Relaxed structures from a DFT study of these cases:
- an O vacancy near the interface of amorphous SiO2 on amorphous InGaZnO4 (model 2)
- an O vacancy with added 2 H near the interface of amorphous SiO2 on amorphous InGaZnO4 (model 2)

They can include metastable forms and reference structures, such as a clean host or a free molecule. Learned potentials proposed many of the starting structures, and made any amorphous part.

A periodic cell (Ga20H2In20O149Si35Zn20, charge +2), relaxed in r2SCAN:
246
Lattice="11 0 0 0 11 0 0 0 26.7144" pbc="T T T"
In 8.369 5.788 0.043
In 10.972 9.074 0.07
Zn 9.024 1.196 0.222
O 6.973 1.479 0.183
O 3.526 9.088 0.17
O 7.231 3.971 0.538
Zn 10.748 3.549 0.563
O 6.695 6.911 0.74
Zn 5.857 0.155 0.896
O 6.784 9.489 0.906
O 9.722 10.594 1.022
Ga 2.526 10.547 1.107
Zn 2.661 7.588 1.228
O 9.729 7.883 1.333
Zn 2.403 2.548 1.681
O 3.94 6.248 1.682
O 4.215 0.106 1.782
O 9.582 2.457 1.801
O 1.44 9.199 1.827
O 1.073 4.101 1.958
O 9.072 5.37 2.061
O 1.615 0.879 2.189
Zn 10.707 6.592 2.312
In 8.465 9.275 2.276
Zn 10.562 0.747 2.446
In 7.895 3.449 2.549
In 5.708 6.652 2.573
O 3.487 3.302 3.038
O 1.471 6.837 2.963
In 2.821 5.24 3.152
Ga 4.544 10.271 3.42
O 6.63 2.055 3.454
O 7.432 7.65 3.459
O 6.765 5.065 3.642
Ga 1.629 8.608 3.632
O 8.918 10.836 3.597
In 0.087 3.594 3.685
O 3.541 8.75 3.71
Ga 8.492 6.023 3.785
O 6.338 10.195 3.758
Zn 4.804 2.364 4.013
Zn 1.894 0.857 4.28
O 0.123 1.661 4.296
O 9.19 4.082 4.326
O 4.434 6.205 4.411
O 10.038 6.776 4.426
O 3.836 0.607 4.5
Ga 7.348 0.66 4.455
O 0.916 10.019 4.644
O 1.518 4.614 5.122
Zn 6.84 8.674 5.08
Zn 10.113 0.089 5.172
Ga 5.751 5.097 5.303
Ga 3.705 7.651 5.437
O 1.799 7.777 5.535
O 4.596 3.606 5.679
O 8.621 1.284 5.765
In 0.284 6.326 6.037
O 5.032 8.914 5.984
O 8.249 9.487 6.129
O 6.161 0.886 6.195
In 9.094 3.217 6.233
Ga 2.759 3.612 6.2
O 6.637 6.593 6.176
O 2.305 1.806 6.31
O 7.134 4.095 6.403
Ga 1.088 9.45 6.476
In 4.296 10.957 6.468
O 3.914 6.588 7.025
O 10.995 10.928 6.982
Zn 6.015 2.657 7.071
O 9.59 5.236 7.062
Zn 7.83 0.241 7.282
Ga 7.76 5.668 7.338
O 2.684 9.826 7.301
O 10.862 8.246 7.415
Ga 0.89 1.441 7.479
Zn 5.536 7.609 7.472
Ga 9.042 8.696 7.543
O 10.664 2.827 7.59
O 2.721 4.048 7.995
O 1.058 6.066 8.184
Ga 2.969 5.893 8.417
O 8.213 7.258 8.381
O 4.482 0.472 8.525
O 7.657 1.861 8.522
Zn 10.949 4.505 8.463
O 5.269 3.134 8.843
O 8.4 9.958 8.781
Zn 3.426 2.401 8.989
O 7.288 5.03 9.11
O 5.424 8.543 9.068
O 1.729 1.483 9.155
Ga 0.658 7.741 9.208
In 3.613 9.58 9.162
O 2.569 7.672 9.595
In 5.974 1.269 9.817
Ga 8.736 2.576 9.84
O 4.238 5.77 9.838
Ga 8.758 6.051 9.843
Ga 5.654 4.621 9.859
O 0.537 9.515 9.957
Zn 9.853 10.464 9.961
O 10.071 1.377 10.146
O 9.62 4.277 10.144
In 7.107 8.784 10.208
O 10.319 7.015 10.254
Ga 0.729 2.016 10.575
O 4.208 1.911 10.937
H 0.929 3.564 11.045
O 6.238 10.553 10.997
H 3.701 0.464 11.076
O 3.475 10.469 11.122
O 7.816 6.929 11.186
Ga 3.651 6.981 11.227
O 7.571 2.067 11.268
O 8.793 9.567 11.503
In 1.47 9.999 11.725
O 5.764 4.403 11.776
Zn 10.653 4.573 11.916
O 5.253 7.809 12.011
O 1.029 1.038 12.083
Ga 4.486 2.996 12.329
In 9.651 7.811 12.278
O 2.648 8.286 12.285
In 7.595 0.099 12.401
O 2.898 5.721 12.366
Zn 7.32 3.281 12.716
In 6.645 6.318 12.806
O 10.789 6.195 12.852
In 4.271 9.488 13.01
Zn 1.488 6.932 13.172
O 0.261 9.027 13.297
O 3.033 3.213 13.386
O 8.253 4.75 13.46
O 5.79 2.38 13.598
O 10.502 3.451 13.623
O 8.807 0.755 13.826
In 1.164 2.069 13.821
O 8.14 7.523 13.817
O 2.415 10.472 13.832
O 5.694 10.795 13.859
In 3.392 5.061 14.26
O 5.311 6.125 14.43
Si 1.076 9.837 14.481
Si 9.344 4.152 14.572
Si 5.543 1.191 14.72
O 0.107 0.092 14.899
Si 9.463 0.009 15.083
O 2.124 6.463 15.163
O 8.937 9.5 15.244
Si 8.129 8.115 15.326
O 4.079 1.409 15.361
O 8.426 3.093 15.393
O 3.99 8.231 15.411
O 1.677 2.661 15.643
Si 5.28 7.235 15.648
O 9.944 5.12 15.732
O 6.538 8.223 15.684
O 1.388 8.909 15.751
O 6.622 1.306 15.909
Si 2.505 7.78 16.04
Si 3.161 2.468 16.176
O 3.938 3.993 16.156
O 9.155 0.792 16.448
Si 8.022 1.935 16.447
O 8.771 7.25 16.502
O 5.052 6.305 16.942
Si 9.43 5.896 17.08
Si 4.664 4.807 17.43
O 2.67 7.653 17.617
O 3.081 2.018 17.696
O 5.96 3.995 17.846
O 8.324 5.061 17.901
O 7.964 2.455 17.962
O 10.578 6.295 18.137
O 0.695 0.856 18.426
Si 7.431 3.871 18.519
O 3.63 4.884 18.636
Si 1.955 1.841 18.834
Si 2.625 8.004 19.205
O 1.347 3.266 19.275
O 9.818 9.848 19.271
O 3.032 9.536 19.492
Si 10.819 0.108 19.588
Si 10.874 6.646 19.708
O 1.159 7.617 19.731
O 2.839 1.159 20.007
O 3.672 7.092 20.01
O 7.383 3.883 20.122
Si 3.8 5.497 20.144
O 9.908 1.196 20.392
O 9.705 7.503 20.442
O 0.129 5.248 20.501
Si 9.27 9.053 20.626
O 0.942 10.533 20.619
Si 2.539 10.668 20.555
Si 1.239 4.074 20.675
O 5.266 5.252 20.693
O 2.653 4.796 21.028
O 7.681 9.096 20.993
Si 6.501 4.476 21.357
Si 9.374 0.645 21.833
O 0.957 2.953 21.805
O 7.753 0.584 21.942
O 9.809 10.035 21.861
O 3.159 10.548 22.012
O 7.355 5.518 22.214
Si 7.216 10.055 22.249
O 5.879 3.288 22.255
O 5.623 9.924 22.332
O 10.027 1.575 22.977
Si 4.38 10.661 23.039
Si 0.453 2.323 23.197
O 4.858 1.155 23.402
O 9.616 5.009 23.393
O 8.825 7.431 23.373
Si 8.257 5.907 23.495
Si 5.304 2.679 23.616
O 7.81 9.748 23.738
O 1.382 1.262 24.026
O 3.955 3.427 24.186
O 0.484 3.528 24.263
O 0.922 6.066 24.284
Si 8.857 8.691 24.39
O 3.88 9.97 24.405
Si 10.771 4.942 24.493
O 6.452 2.847 24.764
O 3.195 7.398 24.826
O 7.527 5.646 24.886
O 10.281 9.227 24.858
Si 2.035 6.42 25.402
Si 3.991 8.702 25.384
O 5.571 8.35 25.459
Si 1.202 1.298 25.648
Si 3.453 3.572 25.711
O 8.159 8.173 25.801
O 2.729 4.999 25.923
O 10.221 4.96 26.045
O 10.781 1.859 26.195
O 2.381 2.392 26.258
O 1.518 10.842 26.276
Si 6.349 2.932 26.378
Si 6.73 8.258 26.545
O 1.279 7.184 26.617
O 4.745 3.217 26.682

A periodic cell (Ga20H2In20O149Si35Zn20, charge +2), relaxed in r2SCAN:
246
Lattice="11 0 0 0 11 0 0 0 26.7144" pbc="T T T"
In 8.391 5.819 0.054
In 10.968 9.072 0.057
Zn 9.034 1.197 0.209
O 6.986 1.501 0.175
O 3.517 9.065 0.169
Zn 10.761 3.551 0.54
O 7.23 3.997 0.545
O 6.702 6.927 0.75
Zn 5.865 0.181 0.886
O 6.773 9.504 0.9
O 9.716 10.591 1.015
Ga 2.529 10.533 1.09
Zn 2.653 7.565 1.221
O 9.716 7.871 1.308
Zn 2.42 2.536 1.66
O 3.943 6.229 1.68
O 4.22 0.093 1.763
O 9.6 2.461 1.798
O 1.427 9.196 1.816
O 1.091 4.088 1.931
O 9.082 5.369 2.055
O 1.621 0.871 2.166
Zn 10.705 6.604 2.313
In 8.454 9.268 2.265
Zn 10.569 0.73 2.431
In 7.896 3.445 2.531
In 5.705 6.638 2.576
O 1.478 6.833 2.942
O 3.488 3.281 3.037
In 2.816 5.222 3.142
O 6.637 2.036 3.423
Ga 4.552 10.245 3.395
O 7.433 7.638 3.457
In 0.076 3.569 3.638
O 6.768 5.056 3.646
Ga 1.632 8.599 3.619
O 8.923 10.816 3.596
O 3.542 8.727 3.692
O 6.345 10.175 3.745
Ga 8.497 6.016 3.779
Zn 4.816 2.341 4.001
Zn 1.904 0.833 4.247
O 0.135 1.644 4.277
O 9.188 4.077 4.291
Ga 7.346 0.648 4.438
O 4.426 6.182 4.425
O 10.047 6.78 4.403
O 3.84 0.581 4.471
O 0.925 10.005 4.641
O 1.519 4.599 5.067
Zn 6.838 8.656 5.077
Zn 10.119 0.093 5.162
Ga 5.757 5.077 5.306
Ga 3.696 7.628 5.439
O 1.792 7.759 5.529
O 4.609 3.579 5.661
O 8.612 1.276 5.753
In 0.276 6.311 6.026
O 5.021 8.9 5.96
Ga 2.756 3.588 6.122
O 6.145 0.87 6.167
In 9.078 3.225 6.187
O 6.626 6.59 6.183
O 8.236 9.457 6.152
O 2.344 1.77 6.299
O 7.123 4.081 6.429
In 4.286 10.935 6.442
Ga 1.084 9.431 6.475
O 9.561 5.261 6.998
O 10.994 10.915 6.971
Zn 6.02 2.63 7.103
O 3.896 6.61 7.067
Zn 7.809 0.197 7.248
O 2.68 9.81 7.3
Ga 0.884 1.442 7.435
O 10.709 2.855 7.44
Ga 7.741 5.678 7.357
O 10.872 8.243 7.449
Zn 5.524 7.622 7.468
Ga 9.054 8.685 7.565
O 2.736 4.032 7.906
O 1.046 6.047 8.181
Zn 10.893 4.497 8.426
Ga 2.934 5.844 8.41
O 8.248 7.25 8.431
O 4.463 0.484 8.504
O 7.568 1.778 8.5
Zn 3.414 2.36 8.812
O 8.394 9.945 8.804
O 5.238 3.078 8.905
O 5.429 8.607 9.032
O 1.704 1.547 9.124
O 7.141 5.13 9.101
In 3.567 9.58 9.174
Ga 0.638 7.71 9.255
O 2.539 7.669 9.674
In 5.958 1.164 9.821
Ga 8.683 2.533 9.768
O 9.514 4.197 9.867
Ga 5.567 4.62 9.86
O 4.049 5.639 9.936
Ga 8.766 5.95 9.872
O 10.053 1.369 10.021
Zn 9.874 10.447 9.965
O 0.518 9.463 10.055
In 7.136 8.676 10.168
O 10.353 6.9 10.305
Ga 0.66 2.089 10.519
O 4.256 1.86 11.032
H 0.901 3.673 10.955
O 3.44 10.539 11.043
H 3.786 0.928 11.144
O 6.183 10.417 11.107
O 7.554 1.971 11.239
O 7.849 6.867 11.206
Ga 3.496 6.952 11.28
O 8.791 9.523 11.501
O 5.78 4.374 11.769
In 1.535 10.075 11.771
O 5.248 7.641 11.87
O 0.94 1.109 12.007
Zn 0.603 4.798 12.278
In 9.648 7.762 12.265
In 7.647 0.046 12.418
Ga 4.574 3.022 12.401
O 2.513 5.764 12.416
O 2.79 8.387 12.45
In 4.578 9.576 12.578
Zn 7.464 3.193 12.711
In 6.646 6.232 12.812
O 10.835 6.328 13.054
O 3.055 3.288 13.324
Zn 1.445 7.28 13.444
O 0.32 9.099 13.357
O 8.296 4.671 13.502
O 5.864 2.394 13.605
O 10.73 3.545 13.666
O 8.782 0.823 13.848
In 1.265 1.933 13.837
O 8.116 7.447 13.803
O 2.268 10.807 13.859
O 5.764 10.815 13.861
In 3.268 5.102 14.308
O 5.193 6.172 14.386
Si 1.067 9.979 14.542
Si 9.485 4.159 14.566
Si 5.594 1.211 14.727
O 0.018 0.14 15.002
Si 9.386 0.018 15.106
O 8.868 9.501 15.092
O 4.118 1.442 15.337
O 2.118 6.559 15.263
Si 8.126 8.09 15.289
O 8.673 3.032 15.427
O 1.751 2.739 15.597
O 4.016 8.285 15.557
O 9.986 5.176 15.739
Si 5.258 7.245 15.651
O 6.55 8.183 15.668
O 1.469 9.04 15.781
O 6.635 1.433 15.928
Si 2.536 7.879 16.136
Si 3.206 2.487 16.177
O 3.975 4.008 16.165
O 9.034 0.676 16.523
Si 8.074 1.966 16.478
O 8.843 7.324 16.489
O 5.101 6.292 16.941
Si 9.457 5.947 17.074
Si 4.692 4.814 17.446
O 3.083 1.995 17.68
O 2.622 7.703 17.709
O 5.972 3.992 17.892
O 8.306 5.137 17.869
O 8.033 2.524 17.978
O 10.588 6.324 18.162
O 0.697 0.845 18.43
Si 7.465 3.929 18.527
O 3.634 4.906 18.632
Si 1.957 1.837 18.823
O 1.343 3.265 19.251
Si 2.609 8.018 19.3
O 9.84 9.83 19.285
Si 10.816 0.11 19.599
O 3.033 9.541 19.597
Si 10.865 6.649 19.741
O 1.145 7.625 19.829
O 2.844 1.178 20.005
O 7.438 3.95 20.132
O 3.663 7.085 20.067
Si 3.795 5.487 20.153
O 9.878 1.193 20.379
O 0.117 5.233 20.505
O 9.68 7.493 20.465
Si 9.26 9.049 20.634
Si 2.532 10.712 20.606
Si 1.23 4.06 20.661
O 5.261 5.227 20.693
O 0.934 10.585 20.661
O 2.646 4.771 21.022
O 7.666 9.101 20.984
Si 6.516 4.492 21.362
Si 9.352 0.648 21.825
O 0.944 2.929 21.782
O 7.731 0.59 21.932
O 9.788 10.038 21.867
O 3.141 10.643 22.07
O 5.92 3.277 22.246
O 7.322 5.552 22.241
Si 7.194 10.061 22.238
O 5.599 9.931 22.317
O 10.008 1.577 22.969
Si 4.39 10.686 23.066
Si 0.439 2.317 23.18
O 9.6 5.021 23.385
O 8.826 7.45 23.378
O 4.918 1.157 23.454
Si 8.249 5.931 23.506
Si 5.342 2.693 23.617
O 7.783 9.758 23.731
O 1.372 1.26 24.01
O 3.98 3.436 24.169
O 0.472 3.529 24.237
O 0.917 6.066 24.263
Si 8.844 8.716 24.387
O 3.892 9.979 24.424
Si 10.763 4.944 24.475
O 6.485 2.894 24.764
O 3.187 7.402 24.804
O 7.535 5.676 24.906
O 10.267 9.261 24.852
Si 2.03 6.419 25.381
Si 3.987 8.694 25.382
O 5.564 8.332 25.458
Si 1.208 1.294 25.632
Si 3.462 3.574 25.69
O 8.152 8.201 25.8
O 2.731 4.999 25.898
O 10.223 4.96 26.031
O 10.789 1.857 26.184
O 2.391 2.39 26.232
O 1.523 10.838 26.259
Si 6.361 2.957 26.375
Si 6.723 8.266 26.546
O 1.275 7.18 26.599
O 4.75 3.223 26.669

A periodic cell (Ga20H2In20O149Si35Zn20, charge +1, net moment 1 μB), relaxed in r2SCAN:
246
Lattice="11 0 0 0 11 0 0 0 26.7144" pbc="T T T"
In 8.376 5.797 0.062
In 10.964 9.062 0.069
Zn 9.015 1.181 0.218
O 6.965 1.472 0.157
O 3.513 9.076 0.161
O 7.226 3.971 0.528
Zn 10.731 3.536 0.574
O 6.689 6.917 0.736
Zn 5.86 0.169 0.92
O 6.778 9.495 0.901
O 9.716 10.578 1.017
Ga 2.516 10.54 1.104
Zn 2.647 7.577 1.231
O 9.709 7.855 1.309
Zn 2.386 2.541 1.692
O 3.935 6.242 1.672
O 4.205 0.095 1.774
O 9.551 2.434 1.775
O 1.422 9.192 1.815
O 1.056 4.082 1.959
O 9.061 5.355 2.062
O 1.603 0.869 2.176
Zn 10.688 6.589 2.332
In 8.457 9.26 2.277
Zn 10.544 0.745 2.449
In 7.883 3.438 2.547
In 5.697 6.651 2.575
O 1.467 6.835 2.944
O 3.511 3.31 2.999
In 2.82 5.237 3.155
O 6.614 2.03 3.422
Ga 4.533 10.263 3.418
O 7.428 7.641 3.457
O 6.749 5.056 3.638
Ga 1.615 8.603 3.628
O 8.906 10.826 3.592
In 0.09 3.608 3.715
O 3.526 8.744 3.694
O 6.328 10.183 3.747
Ga 8.476 6.004 3.793
Zn 4.796 2.361 4.009
Zn 1.877 0.848 4.282
O 0.107 1.656 4.275
O 9.169 4.07 4.32
O 4.425 6.206 4.407
O 10.035 6.762 4.407
O 3.821 0.606 4.484
Ga 7.331 0.653 4.452
O 0.893 10.016 4.631
O 1.529 4.617 5.109
Zn 6.832 8.666 5.083
Zn 10.095 0.09 5.172
Ga 5.738 5.093 5.306
Ga 3.692 7.651 5.435
O 1.784 7.779 5.523
O 4.586 3.598 5.668
O 8.605 1.28 5.76
In 0.27 6.326 6.041
O 5.017 8.917 5.971
O 8.232 9.483 6.143
O 6.149 0.886 6.176
In 9.076 3.213 6.236
Ga 2.754 3.608 6.198
O 6.629 6.593 6.172
O 2.29 1.803 6.297
O 7.115 4.092 6.405
Ga 1.062 9.448 6.468
In 4.284 10.965 6.457
O 3.908 6.592 7.021
O 10.979 10.931 6.977
Zn 6.008 2.648 7.085
O 9.575 5.234 7.055
Zn 7.809 0.23 7.284
Ga 7.747 5.665 7.342
O 2.663 9.839 7.274
O 10.842 8.248 7.416
Ga 0.88 1.44 7.478
Zn 5.529 7.618 7.471
O 10.659 2.828 7.58
Ga 9.017 8.694 7.568
O 2.723 4.048 7.991
O 1.05 6.062 8.174
Ga 2.962 5.895 8.414
O 8.195 7.246 8.392
O 4.471 0.484 8.517
O 7.635 1.841 8.527
Zn 10.934 4.506 8.462
O 8.362 9.95 8.81
O 5.267 3.124 8.856
Zn 3.423 2.405 8.979
O 7.296 5.008 9.116
O 5.409 8.582 9.051
In 3.576 9.585 9.133
O 1.723 1.49 9.151
Ga 0.651 7.739 9.204
O 2.562 7.665 9.582
In 5.958 1.239 9.837
Ga 8.723 2.573 9.834
O 4.245 5.774 9.828
Ga 8.762 6.039 9.846
Ga 5.655 4.615 9.862
O 0.524 9.509 9.968
Zn 9.835 10.455 9.966
O 10.061 1.372 10.129
O 9.625 4.267 10.153
O 10.323 7.003 10.254
In 7.06 8.757 10.258
Ga 0.713 2.019 10.568
H 3.65 0.546 11.024
O 4.201 1.928 10.954
H 0.943 3.56 11.048
O 3.424 10.541 11.056
O 6.165 10.524 11.101
O 7.844 6.911 11.206
Ga 3.673 6.996 11.209
O 7.567 2.04 11.274
O 8.786 9.565 11.527
In 1.467 10.009 11.731
O 5.772 4.405 11.785
Zn 10.685 4.586 11.913
O 5.315 7.809 11.944
O 0.994 1.044 12.08
Ga 4.496 3.013 12.347
In 9.664 7.801 12.277
O 2.728 8.34 12.261
In 7.619 0.103 12.427
O 2.906 5.762 12.365
Zn 7.334 3.284 12.704
In 6.659 6.311 12.819
In 4.389 9.601 12.813
O 10.831 6.207 12.851
Zn 1.517 7.006 13.167
O 0.323 8.999 13.333
O 3.04 3.237 13.403
O 8.267 4.738 13.479
O 5.803 2.409 13.624
O 10.534 3.463 13.63
O 8.838 0.779 13.847
In 1.19 2.064 13.817
O 8.164 7.508 13.838
O 2.437 10.525 13.808
O 5.743 10.819 13.892
In 3.394 5.1 14.255
O 5.311 6.162 14.444
Si 1.133 9.862 14.491
Si 9.373 4.15 14.578
Si 5.571 1.215 14.741
O 0.13 0.094 14.907
Si 9.491 0.014 15.092
O 2.135 6.508 15.163
O 8.954 9.508 15.236
Si 8.16 8.116 15.336
O 4.103 1.423 15.379
O 8.476 3.09 15.42
O 4.026 8.244 15.522
O 1.686 2.652 15.651
O 9.963 5.127 15.741
Si 5.306 7.247 15.685
O 6.579 8.216 15.724
O 1.452 8.968 15.786
O 6.642 1.335 15.939
Si 2.53 7.801 16.07
Si 3.173 2.48 16.176
O 3.944 4.006 16.162
O 9.174 0.778 16.471
Si 8.056 1.937 16.465
O 8.831 7.277 16.52
O 5.11 6.289 16.972
Si 9.446 5.9 17.084
Si 4.683 4.799 17.438
O 3.091 2.03 17.7
O 2.632 7.612 17.651
O 5.961 3.96 17.868
O 8.308 5.081 17.888
O 8.006 2.466 17.981
O 10.587 6.265 18.164
O 0.701 0.85 18.422
Si 7.444 3.876 18.521
O 3.641 4.883 18.641
Si 1.96 1.84 18.826
Si 2.611 7.989 19.227
O 1.344 3.261 19.274
O 9.827 9.835 19.266
O 3.023 9.523 19.5
Si 10.821 0.103 19.58
Si 10.872 6.632 19.73
O 1.148 7.614 19.776
O 2.842 1.153 20
O 3.66 7.084 20.037
O 7.404 3.9 20.127
Si 3.803 5.489 20.149
O 9.902 1.188 20.378
O 9.693 7.491 20.447
O 0.133 5.236 20.527
Si 9.268 9.046 20.62
O 0.94 10.539 20.621
Si 2.537 10.666 20.554
Si 1.244 4.06 20.68
O 5.272 5.253 20.696
O 2.662 4.775 21.031
O 7.677 9.094 20.979
Si 6.506 4.475 21.359
Si 9.368 0.641 21.82
O 0.962 2.929 21.799
O 7.746 0.582 21.922
O 9.803 10.031 21.852
O 3.157 10.552 22.011
O 5.879 3.278 22.241
O 7.345 5.515 22.231
Si 7.211 10.053 22.237
O 5.619 9.918 22.319
O 10.018 1.571 22.964
Si 4.38 10.657 23.037
Si 0.448 2.311 23.192
O 4.868 1.148 23.399
O 9.612 5.011 23.392
O 8.816 7.435 23.368
Si 8.255 5.91 23.505
Si 5.306 2.676 23.608
O 7.809 9.755 23.723
O 1.374 1.249 24.019
O 3.951 3.417 24.172
O 0.477 3.522 24.248
O 0.92 6.056 24.273
Si 8.85 8.696 24.386
O 3.878 9.963 24.397
Si 10.768 4.935 24.493
O 6.456 2.858 24.749
O 3.193 7.393 24.808
O 10.278 9.224 24.85
O 7.535 5.655 24.9
Si 2.034 6.414 25.391
Si 3.984 8.694 25.381
O 5.564 8.347 25.452
Si 1.198 1.29 25.644
Si 3.449 3.562 25.701
O 8.146 8.189 25.792
O 2.731 4.994 25.905
O 10.219 4.948 26.042
O 10.775 1.85 26.181
O 2.376 2.386 26.241
O 1.517 10.834 26.264
Si 6.35 2.932 26.366
Si 6.721 8.263 26.544
O 1.277 7.18 26.6
O 4.744 3.21 26.662

A periodic cell (Ga20H2In20O149Si35Zn20, charge +4), relaxed in r2SCAN:
246
Lattice="11 0 0 0 11 0 0 0 26.7144" pbc="T T T"
In 10.99 8.981 0.014
O 7.006 1.306 0.07
In 8.328 5.676 0.093
O 1.325 6.921 0.125
O 3.576 9.116 0.134
Zn 10.675 3.38 0.648
O 7.307 3.793 0.571
O 6.668 6.822 0.751
O 9.628 10.467 0.833
Zn 5.823 0.072 0.901
O 6.719 9.386 0.902
Ga 2.52 10.529 1.082
Zn 2.829 7.672 1.215
O 9.846 7.755 1.292
Zn 2.348 2.58 1.714
Zn 0.028 6.252 1.7
O 4.168 0.103 1.8
O 3.898 6.255 1.776
O 1.497 9.117 1.8
O 1 4.18 2.013
O 1.459 0.873 2.121
O 9.766 2.464 2.148
O 9.127 5.319 2.132
Zn 10.42 0.604 2.232
In 8.493 9.141 2.159
In 7.937 3.428 2.649
In 5.734 6.613 2.618
O 3.43 3.324 3.062
In 2.752 5.284 3.243
O 6.57 2.029 3.342
O 1.132 6.737 3.289
O 7.565 7.632 3.401
O 8.971 10.774 3.434
Ga 4.538 10.258 3.452
Ga 1.588 8.524 3.623
In 0.037 3.443 3.745
O 6.811 5.069 3.673
O 3.516 8.732 3.679
O 6.348 10.192 3.728
Ga 8.574 6.001 3.816
Zn 1.876 0.637 4.038
Zn 4.782 2.403 4.024
Ga 7.334 0.683 4.364
O 4.456 6.25 4.426
O 3.771 0.608 4.472
O 9.222 4.089 4.488
O 0.823 9.944 4.573
O 0.509 1.752 4.788
Zn 6.911 8.71 5.041
O 1.658 4.665 5.146
Zn 9.961 10.876 5.148
Ga 5.812 5.222 5.365
O 9.489 6.569 5.406
O 8.639 1.323 5.547
Ga 3.791 7.733 5.462
O 1.883 7.863 5.607
O 4.722 3.679 5.7
In 0.508 6.331 6.005
O 6.706 6.85 5.961
O 5.037 9.059 5.972
O 8.347 9.601 6.072
O 6.124 0.997 6.158
Ga 2.917 3.756 6.22
In 4.267 0.082 6.484
In 8.965 3.191 6.464
O 7.176 4.426 6.534
Ga 1.073 9.504 6.48
O 2.676 1.929 6.612
Ga 0.823 1.644 6.712
Ga 8.228 6.056 6.79
O 0.006 0.013 6.883
O 4.104 6.644 7.023
Zn 7.758 0.319 7.211
Zn 6.068 2.759 7.186
O 10.91 3.136 7.196
O 2.645 9.934 7.325
Zn 5.727 7.731 7.456
O 10.831 8.376 7.474
Ga 9.014 8.837 7.593
O 7.889 2.141 8.042
O 2.761 4.191 8.029
O 9.477 5.216 7.955
O 1.194 6.235 8.048
O 8.022 7.342 8.23
Ga 3.112 6.028 8.421
Zn 0.336 4.509 8.514
O 4.381 0.59 8.573
Zn 3.269 2.355 8.629
O 8.289 10.065 8.786
H 1.327 0.515 8.987
O 1.385 1.486 9.014
O 5.342 3.048 9.022
O 5.442 8.704 9.022
Ga 0.658 7.809 9.182
In 3.591 9.607 9.152
Ga 8.791 6.101 9.552
O 2.618 7.662 9.607
Ga 8.203 2.596 9.77
O 4.452 5.792 9.81
O 7.742 4.47 9.915
Ga 5.85 4.555 9.947
O 0.478 9.624 9.99
Zn 9.698 10.543 10.053
O 9.649 1.513 10.216
O 10.32 7.018 10.183
In 5.251 1.177 10.364
Ga 0.327 2.141 10.435
O 0.317 3.958 10.409
In 6.972 8.811 10.373
O 3.499 2.494 10.836
O 7.846 6.933 11.039
O 3.472 10.633 10.983
O 7.106 1.974 11.135
Ga 3.759 7.08 11.178
H 2.82 1.941 11.294
O 6.002 10.473 11.361
O 8.658 9.646 11.536
In 1.553 10.188 11.69
O 1.101 1.337 11.892
Ga 3.73 4.026 11.895
O 5.588 4.457 11.853
O 5.373 7.815 11.891
Zn 10.927 4.789 12.046
O 3.013 5.704 12.222
In 9.628 7.883 12.176
O 2.781 8.346 12.281
In 7.449 0.238 12.591
Zn 6.974 3.268 12.75
In 6.713 6.324 12.778
In 4.404 9.657 12.781
O 10.874 6.413 12.888
Zn 1.495 7.266 13.271
O 0.362 9.137 13.254
O 2.931 3.397 13.413
O 8.123 4.676 13.398
O 6.033 1.845 13.516
O 10.473 3.533 13.583
O 8.974 0.779 13.73
O 2.411 10.694 13.691
In 1.107 2.133 13.807
O 8.194 7.508 13.769
O 5.667 10.49 14.192
In 3.352 5.141 14.441
O 5.27 6.189 14.384
Si 1.16 9.985 14.437
Si 9.232 4.106 14.523
Si 5.57 1.005 14.83
O 0.156 0.185 14.894
Si 9.509 0.04 15.044
O 2.118 6.634 15.116
O 8.968 9.529 15.133
O 4.1 1.447 15.335
O 8.34 3.012 15.316
Si 8.22 8.112 15.287
O 4.08 8.265 15.541
O 1.677 2.652 15.635
O 9.825 5.06 15.699
Si 5.334 7.231 15.675
O 6.654 8.118 15.726
O 1.545 9.089 15.707
O 6.596 1.223 16.064
Si 2.574 7.902 16.073
Si 3.155 2.444 16.175
O 3.911 3.989 16.192
O 9.164 0.782 16.42
O 8.977 7.317 16.446
Si 8.012 1.908 16.463
O 5.077 6.246 16.93
Si 9.415 5.888 17.055
Si 4.672 4.773 17.467
O 2.607 7.648 17.635
O 3.062 1.99 17.691
O 8.065 2.524 17.943
O 5.941 3.913 17.863
O 8.206 5.163 17.851
O 10.57 6.166 18.147
O 0.68 0.831 18.434
Si 7.434 3.899 18.501
O 3.638 4.864 18.669
Si 1.942 1.817 18.834
Si 2.59 7.97 19.233
O 1.334 3.233 19.302
O 9.825 9.811 19.27
O 2.997 9.501 19.517
Si 10.809 0.083 19.595
Si 10.851 6.575 19.708
O 1.127 7.558 19.747
O 2.836 1.138 20
O 3.648 7.064 20.031
O 7.386 3.899 20.109
Si 3.785 5.471 20.18
O 9.881 1.157 20.406
O 9.675 7.446 20.417
O 0.102 5.2 20.544
Si 9.265 9.001 20.605
O 0.927 10.535 20.648
Si 2.525 10.656 20.556
Si 1.224 4.039 20.7
O 5.244 5.223 20.757
O 7.676 9.036 20.977
O 2.635 4.764 21.057
Si 6.486 4.415 21.361
Si 9.352 0.584 21.833
O 0.938 2.93 21.853
O 9.788 9.974 21.861
O 7.731 0.522 21.959
O 3.162 10.57 22.011
O 5.871 3.19 22.23
Si 7.208 9.983 22.232
O 7.341 5.404 22.28
O 5.617 9.824 22.31
O 9.998 1.504 23.002
Si 4.395 10.587 23.016
Si 0.422 2.257 23.209
O 8.799 7.338 23.396
O 4.941 1.036 23.472
O 9.595 4.922 23.507
Si 8.232 5.82 23.546
Si 5.343 2.582 23.606
O 7.794 9.678 23.74
O 1.344 1.18 24.044
O 3.972 3.284 24.207
O 0.445 3.411 24.348
O 3.851 9.844 24.343
O 0.909 5.95 24.448
Si 8.833 8.613 24.382
Si 10.75 4.83 24.594
O 6.499 2.814 24.749
O 10.273 9.151 24.829
O 7.498 5.591 24.948
O 3.129 7.306 24.961
O 5.55 8.216 25.431
Si 3.988 8.626 25.356
Si 2.062 6.239 25.535
Si 1.161 1.217 25.653
Si 3.492 3.405 25.733
O 8.149 8.131 25.821
O 2.805 4.843 25.994
O 10.709 1.73 26.239
O 10.213 4.845 26.168
O 2.352 2.282 26.3
O 1.468 10.751 26.277
Si 6.399 2.805 26.361
Zn 8.925 0.887 26.506
Si 6.701 8.161 26.527
O 4.788 3.03 26.696
